Relaxed structures from a DFT study of these cases:
- HfCl4 adsorbed on a full inhibitor layer of acetic acid (bound by AcOH + OH* → C2H3O2* + H2O; 5.6 per nm²) on Cu2O(100) with 5.6 bridging OH per nm² (a model of copper's native oxide)
- the reaction [C2H3O2]* + HfCl4 → Cl* + [C2H3O2]HfCl3* at a full inhibitor layer of acetic acid (bound by AcOH + OH* → C2H3O2* + H2O; 5.6 per nm²) on Cu2O(100) with 5.6 bridging OH per nm² (a model of copper's native oxide)
- the reaction HfCl4 → HfCl3* + Cl* at a full inhibitor layer of acetic acid (bound by AcOH + OH* → C2H3O2* + H2O; 5.6 per nm²) on Cu2O(100) with 5.6 bridging OH per nm² (a model of copper's native oxide)
- HfCl4 adsorbed on a full inhibitor layer of acetic acid (bound by AcOH + OH* → C2H3O2* + H2O; 5.6 per nm²), less one molecule per cell, on Cu2O(100) with 5.6 bridging OH per nm² (a model of copper's native oxide)
- the reaction O-H* + HfCl4 → O-HfCl3* + HCl at a full inhibitor layer of acetic acid (bound by AcOH + OH* → C2H3O2* + H2O; 5.6 per nm²), less one molecule per cell, on Cu2O(100) with 5.6 bridging OH per nm² (a model of copper's native oxide)
- the reaction [C2H3O2]* + HfCl4 → Cl* + [C2H3O2]HfCl3* at a full inhibitor layer of acetic acid (bound by AcOH + OH* → C2H3O2* + H2O; 5.6 per nm²), less one molecule per cell, on Cu2O(100) with 5.6 bridging OH per nm² (a model of copper's native oxide)

They can include metastable forms and reference structures, such as a clean host or a free molecule. Learned potentials proposed many of the starting structures, and made any amorphous part.

A slab (C14Cl4Cu64H30HfO47), relaxed in r2SCAN+rVV10 with the first 56 atoms held:
160
Lattice="11.9648 0 0 0 11.9648 0 0 0 27.5" pbc="T T F"
H 2.984 0.804 6.008
H 8.967 0.816 6.012
H 5.975 3.802 6.002
H 11.955 3.81 6.005
H 2.991 6.791 6.003
H 8.97 6.787 6
H 5.982 9.79 6.003
H 11.963 9.783 6.015
O 5.976 2.989 6.521
O 11.957 2.994 6.521
O 2.989 5.976 6.522
O 8.971 5.975 6.521
O 5.98 8.975 6.521
O 11.962 8.967 6.53
O 2.984 11.954 6.526
O 8.966 11.963 6.525
Cu 1.565 0.014 7.71
Cu 4.402 0.014 7.711
Cu 7.549 0.019 7.711
Cu 10.384 0.017 7.71
Cu 1.411 3.013 7.706
Cu 4.558 3.011 7.706
Cu 7.394 3.013 7.707
Cu 10.54 3.014 7.707
Cu 1.57 6.001 7.706
Cu 4.406 5.999 7.708
Cu 7.552 5.999 7.706
Cu 10.388 6.001 7.708
Cu 1.416 8.988 7.714
Cu 4.563 8.997 7.706
Cu 7.397 8.995 7.708
Cu 10.542 8.988 7.713
O 5.975 0.001 8.656
O 2.984 2.989 8.651
O 8.967 2.991 8.653
O 5.98 5.982 8.652
O 11.962 5.983 8.652
O 2.992 8.972 8.655
O 8.968 8.971 8.656
O 11.957 11.963 8.655
Cu 2.983 1.487 9.713
Cu 5.978 1.505 9.71
Cu 8.969 1.488 9.714
Cu 11.959 1.503 9.708
Cu 2.985 4.491 9.708
Cu 5.98 4.481 9.716
Cu 8.97 4.493 9.71
Cu 11.96 4.482 9.714
Cu 2.989 7.469 9.715
Cu 5.978 7.486 9.708
Cu 8.969 7.469 9.718
Cu 11.961 7.485 9.71
Cu 2.986 10.476 9.71
Cu 5.977 10.463 9.717
Cu 8.969 10.476 9.71
Cu 11.958 10.46 9.715
O 6.03 2.999 10.815
O 11.873 2.992 10.787
O 2.969 5.976 10.775
O 8.979 5.977 10.778
O 0.029 8.969 10.788
O 5.997 8.972 10.784
O 3.029 11.959 10.808
O 8.941 11.957 10.803
Cu 1.425 2.884 11.81
Cu 4.477 2.939 11.804
Cu 1.462 6.008 11.817
Cu 4.471 6.035 11.818
Cu 7.488 5.979 11.837
Cu 1.532 9.024 11.837
Cu 7.478 9.016 11.843
Cu 10.5 9.062 11.838
Cu 10.452 11.941 11.846
Cu 4.523 0.144 11.872
Cu 7.506 2.917 11.919
Cu 10.409 2.892 11.902
Cu 10.454 6.01 11.856
Cu 4.563 9.069 11.906
Cu 1.564 11.931 11.924
Cu 7.531 0.037 11.998
O 2.951 2.749 12.812
O 5.978 6.065 12.855
O 11.951 6.055 12.903
O 3.035 9.101 12.883
O 8.984 9.15 12.855
O 11.962 11.922 12.89
O 5.986 0.26 12.976
O 8.965 2.731 13.021
Cu 2.712 4.375 13.681
Cu 9.033 4.457 13.672
Cu 2.859 7.478 13.723
Cu 9.027 7.535 13.737
Cu 11.845 4.432 13.765
Cu 5.512 4.562 13.831
Cu 9.23 0.965 13.858
Cu 0.006 1.458 13.937
Cu 11.838 7.563 13.928
Cu 6.2 7.531 13.957
Cu 11.757 10.448 13.952
Cu 2.73 1.449 14.131
Cu 8.526 10.419 14.12
Cu 5.497 10.833 14.072
Cu 2.534 10.31 14.17
Cu 6.7 1.267 14.361
O 2.596 5.925 14.729
O 9.01 5.998 14.809
O 11.881 2.995 14.967
O 11.61 8.986 15.084
Cl 4.84 3.301 15.412
O 6.461 8.264 15.625
O 5.028 9.986 15.626
O 9.633 0.615 15.759
O 2.683 0.961 15.914
O 7.395 2.089 15.894
O 2.044 10.784 15.866
O 8.3 10.798 15.924
H 8.337 1.867 15.996
C 8.422 5.795 15.952
C 2.773 6.114 16.05
O 7.702 4.783 16.057
C 11.517 3.306 16.219
C 5.725 9.111 16.217
H 2.297 4.042 16.408
C 11.589 9.12 16.423
C 9.011 11.701 16.446
O 11.032 4.397 16.453
O 3.191 7.181 16.451
C 2.336 11.849 16.477
H 11.702 6.979 16.674
H 8.999 7.693 16.743
H 11.649 1.276 16.894
C 2.325 4.995 16.934
O 11.286 10.173 16.934
C 8.696 6.705 17.085
C 0.036 7.899 17.181
H 1.128 7.915 17.243
C 11.854 2.284 17.253
Hf 6.655 3.37 17.337
H 1.315 5.233 17.278
H 0.962 2.36 17.447
H 9.51 6.239 17.649
H 7.82 6.76 17.728
C 5.651 9.061 17.707
H 2.982 4.93 17.798
C 9.031 11.775 17.937
H 4.85 8.364 17.969
C 2.248 11.805 17.971
H 6.581 8.682 18.124
H 5.421 10.046 18.107
H 11.304 2.491 18.168
H 11.593 7.931 18.189
H 8.087 0.252 18.267
H 9.851 0.424 18.294
Cl 5.576 5.296 18.259
H 9.101 10.77 18.347
H 2.931 11.035 18.333
H 1.238 11.499 18.251
H 2.51 0.796 18.415
Cl 5.378 1.708 18.443
Cl 8.583 3.268 18.683

A slab (C14Cu64H30O47), relaxed in r2SCAN+rVV10 with the first 56 atoms held:
155
Lattice="11.9648 0 0 0 11.9648 0 0 0 25" pbc="T T F"
H 2.984 0.804 6.008
H 8.967 0.816 6.012
H 5.975 3.802 6.002
H 11.955 3.81 6.005
H 2.991 6.791 6.003
H 8.97 6.787 6
H 5.982 9.79 6.003
H 11.963 9.783 6.015
O 5.976 2.989 6.521
O 11.957 2.994 6.521
O 2.989 5.976 6.522
O 8.971 5.975 6.521
O 5.98 8.975 6.521
O 11.962 8.967 6.53
O 2.984 11.954 6.526
O 8.966 11.963 6.525
Cu 1.565 0.014 7.71
Cu 4.402 0.014 7.711
Cu 7.549 0.019 7.712
Cu 10.384 0.017 7.71
Cu 1.411 3.013 7.706
Cu 4.558 3.011 7.706
Cu 7.394 3.013 7.707
Cu 10.54 3.014 7.707
Cu 1.57 6.001 7.707
Cu 4.406 5.999 7.708
Cu 7.552 5.999 7.706
Cu 10.388 6.001 7.708
Cu 1.416 8.988 7.714
Cu 4.563 8.997 7.707
Cu 7.397 8.995 7.708
Cu 10.542 8.988 7.713
O 5.975 0.001 8.656
O 2.984 2.989 8.651
O 8.967 2.991 8.653
O 5.98 5.982 8.652
O 11.962 5.983 8.652
O 2.992 8.972 8.655
O 8.968 8.971 8.656
O 11.957 11.963 8.655
Cu 2.983 1.487 9.713
Cu 5.978 1.505 9.71
Cu 8.969 1.488 9.714
Cu 11.959 1.503 9.708
Cu 2.985 4.491 9.708
Cu 5.98 4.481 9.716
Cu 8.97 4.493 9.71
Cu 11.96 4.482 9.714
Cu 2.989 7.469 9.715
Cu 5.978 7.486 9.708
Cu 8.969 7.469 9.718
Cu 11.961 7.485 9.71
Cu 2.986 10.476 9.71
Cu 5.977 10.463 9.717
Cu 8.969 10.476 9.71
Cu 11.958 10.46 9.715
O 2.989 -0.001 10.78
O 0.047 2.99 10.789
O 6 2.992 10.788
O 2.938 5.969 10.785
O 9.024 5.978 10.796
O 5.916 8.972 10.789
O 11.928 8.972 10.804
O 8.946 11.962 10.788
Cu 7.514 3.015 11.84
Cu 10.509 3.01 11.837
Cu 4.442 5.905 11.842
Cu 7.51 5.958 11.844
Cu 7.437 8.939 11.803
Cu 4.385 8.975 11.805
Cu 1.495 11.929 11.839
Cu 4.44 0.032 11.905
Cu 7.519 0.054 11.948
Cu 1.519 2.882 11.881
Cu 4.509 2.924 11.865
Cu 1.471 6.035 11.894
Cu 10.487 6.03 11.922
Cu 1.468 8.988 11.858
Cu 10.412 8.965 11.855
Cu 10.394 11.92 11.913
O 5.965 0.225 12.905
O 3.018 2.714 12.926
O 9.021 2.987 12.883
O 5.974 5.884 12.856
O 2.945 9.044 12.924
O 8.892 9.003 12.887
O 11.96 11.898 12.884
O 0.015 6.095 13.013
Cu 2.967 10.878 13.618
Cu 9.142 1.23 13.69
Cu 2.976 7.393 13.717
Cu 8.915 10.73 13.741
Cu 3.06 4.348 13.757
Cu 9.023 4.558 13.812
Cu 5.821 7.43 13.824
Cu 8.844 7.428 13.827
Cu 11.846 1.454 13.878
Cu 6.031 1.785 13.887
Cu 6.077 4.41 13.931
Cu 11.837 4.479 13.861
Cu 11.54 10.492 13.979
Cu 11.608 7.558 14.064
Cu 2.945 1.386 14.232
Cu 5.325 11.398 14.437
O 2.971 5.871 14.825
O 5.635 8.988 14.754
O 11.802 2.959 14.944
O 8.88 5.975 15.011
O 11.2 9.047 15.096
O 6.115 3.083 15.202
O 1.962 10.716 15.304
O 8.067 11.09 15.42
O 8.69 1.264 15.596
H 6.987 2.967 15.606
C 5.08 9.328 15.846
C 2.219 5.939 15.935
O 2.65 0.773 15.967
C 8.2 0.199 16.074
C 8.111 5.994 16.104
O 4.868 10.561 16.057
C 11.487 3.135 16.238
O 1.524 6.91 16.156
C 2.198 11.571 16.2
H 2.29 3.829 16.346
O 7.418 6.957 16.366
C 10.902 9.302 16.371
H 8.621 3.921 16.502
H 11.198 1.014 16.551
O 11.249 4.248 16.658
H 5.123 7.386 16.735
H 3.533 8.206 16.698
H 11.048 7.194 16.836
O 10.837 10.45 16.77
C 2.393 4.781 16.872
C 4.61 8.337 16.853
C 8.234 4.804 17.01
C 11.544 1.902 17.081
H 9.508 7.997 17.233
C 10.596 8.107 17.219
H 3.413 4.809 17.266
H 0.627 1.742 17.351
C 7.735 0.19 17.499
H 7.271 4.607 17.479
C 1.917 11.205 17.626
H 6.737 11.719 17.552
H 1.67 4.844 17.68
H 8.96 5.056 17.787
H 2.303 10.204 17.816
H 0.835 11.165 17.767
H 7.742 1.191 17.923
H 4.756 8.73 17.858
H 10.964 2.05 17.99
H 8.414 11.511 18.063
H 10.927 8.296 18.238
H 2.363 11.923 18.31

A slab (C14Cl4Cu64H30HfO47), relaxed in r2SCAN+rVV10 with the first 56 atoms held:
160
Lattice="11.9648 0 0 0 11.9648 0 0 0 27.5" pbc="T T F"
H 2.984 0.804 6.008
H 8.967 0.816 6.012
H 5.975 3.802 6.002
H 11.955 3.81 6.005
H 2.991 6.791 6.003
H 8.97 6.787 6
H 5.982 9.79 6.003
H 11.963 9.783 6.015
O 5.976 2.989 6.521
O 11.957 2.994 6.521
O 2.989 5.976 6.522
O 8.971 5.975 6.521
O 5.98 8.975 6.521
O 11.962 8.967 6.53
O 2.984 11.954 6.526
O 8.966 11.963 6.525
Cu 1.565 0.014 7.71
Cu 4.402 0.014 7.711
Cu 7.549 0.019 7.711
Cu 10.384 0.017 7.71
Cu 1.411 3.013 7.706
Cu 4.558 3.011 7.706
Cu 7.394 3.013 7.707
Cu 10.54 3.014 7.707
Cu 1.57 6.001 7.706
Cu 4.406 5.999 7.708
Cu 7.552 5.999 7.706
Cu 10.388 6.001 7.708
Cu 1.416 8.988 7.714
Cu 4.563 8.997 7.706
Cu 7.397 8.995 7.708
Cu 10.542 8.988 7.713
O 5.975 0.001 8.656
O 2.984 2.989 8.651
O 8.967 2.991 8.653
O 5.98 5.982 8.652
O 11.962 5.983 8.652
O 2.992 8.972 8.655
O 8.968 8.971 8.656
O 11.957 11.963 8.655
Cu 2.983 1.487 9.713
Cu 5.978 1.505 9.71
Cu 8.969 1.488 9.714
Cu 11.959 1.503 9.708
Cu 2.985 4.491 9.708
Cu 5.98 4.481 9.716
Cu 8.97 4.493 9.71
Cu 11.96 4.482 9.714
Cu 2.989 7.469 9.715
Cu 5.978 7.486 9.708
Cu 8.969 7.469 9.718
Cu 11.961 7.485 9.71
Cu 2.986 10.476 9.71
Cu 5.977 10.463 9.717
Cu 8.969 10.476 9.71
Cu 11.958 10.46 9.715
O 2.946 0.003 10.779
O 0.139 2.991 10.789
O 5.899 2.99 10.806
O 2.975 5.973 10.768
O 9.008 5.972 10.784
O 0.019 8.973 10.81
O 5.858 8.971 10.788
O 8.99 11.961 10.79
Cu 7.449 2.934 11.803
Cu 10.563 2.936 11.779
Cu 7.496 5.884 11.821
Cu 7.41 8.916 11.752
Cu 4.354 9.006 11.85
Cu 10.441 8.953 11.831
Cu 4.424 0.042 11.865
Cu 1.582 2.929 11.941
Cu 4.433 5.857 11.879
Cu 10.501 6.032 11.855
Cu 1.524 6.076 11.89
Cu 1.504 9.008 11.906
Cu 1.472 11.937 11.865
Cu 7.534 11.957 11.907
Cu 4.464 2.95 11.977
Cu 10.408 11.913 11.963
O 9.02 2.78 12.749
O 5.969 0.187 12.836
O 8.882 8.94 12.807
O 5.984 5.72 12.852
O 0.019 6.182 12.927
O 2.955 9.062 13.016
O 0.004 11.911 12.955
O 3.009 2.885 13.101
Cu 3.145 7.285 13.623
Cu 2.999 10.957 13.622
Cu 9.069 4.343 13.712
Cu 2.78 4.693 13.692
Cu 8.892 7.345 13.729
Cu 8.843 10.652 13.698
Cu 0.049 4.559 13.764
Cu 5.963 7.298 13.767
Cu 9.054 1.293 13.91
Cu 11.956 1.492 13.91
Cu 6.094 1.732 13.865
Cu 6.145 4.236 13.929
Cu 11.595 7.618 14.028
Cu 11.47 10.48 13.976
Cu 5.387 11.296 14.343
Cu 3.056 1.542 14.429
O 5.867 8.882 14.657
O 9.008 5.817 14.833
O 0 3.056 14.868
O 11.015 9.061 15.078
O 3.039 5.999 15.154
O 2.108 10.885 15.354
O 1.427 7.495 15.533
O 8.268 10.774 15.534
Cl 6.291 2.946 15.625
O 9.047 0.887 15.735
C 5.32 9.204 15.761
O 4.956 10.405 15.924
H 3.333 4.235 15.978
C 8.432 5.905 16.047
C 2.179 6.623 15.959
O 3.122 3.3 16.131
O 2.986 0.756 16.235
C 11.828 3.356 16.169
C 8.632 11.757 16.233
O 7.791 6.892 16.341
C 11.109 9.302 16.389
C 2.467 11.525 16.354
H 8.895 3.837 16.476
O 11.836 4.523 16.509
H 5.047 7.215 16.498
O 11.373 10.419 16.792
H 0.371 1.401 16.863
H 10.626 1.778 16.867
H 11.141 7.204 16.866
C 5.127 8.234 16.873
C 8.719 4.781 16.991
C 11.616 2.193 17.073
H 9.676 8.083 17.323
C 10.767 8.144 17.272
C 2.24 6.24 17.401
H 9.634 5.038 17.531
H 1.68 5.312 17.536
H 6.017 8.267 17.505
H 4.26 8.513 17.469
Hf 3.891 2.302 17.642
H 1.988 9.916 17.632
H 7.898 4.679 17.698
H 3.264 6.065 17.723
C 2.285 10.957 17.718
C 8.631 11.641 17.724
H 1.768 7.013 18.004
H 7.945 10.863 18.048
H 9.648 11.368 18.018
Cl 5.524 0.654 18.117
H 11.689 2.505 18.109
H 8.372 0.626 18.184
H 1.499 11.506 18.239
H 11.157 8.312 18.273
H 3.208 11.066 18.287
Cl 5.041 4.162 18.558
Cl 2.266 2.105 19.303
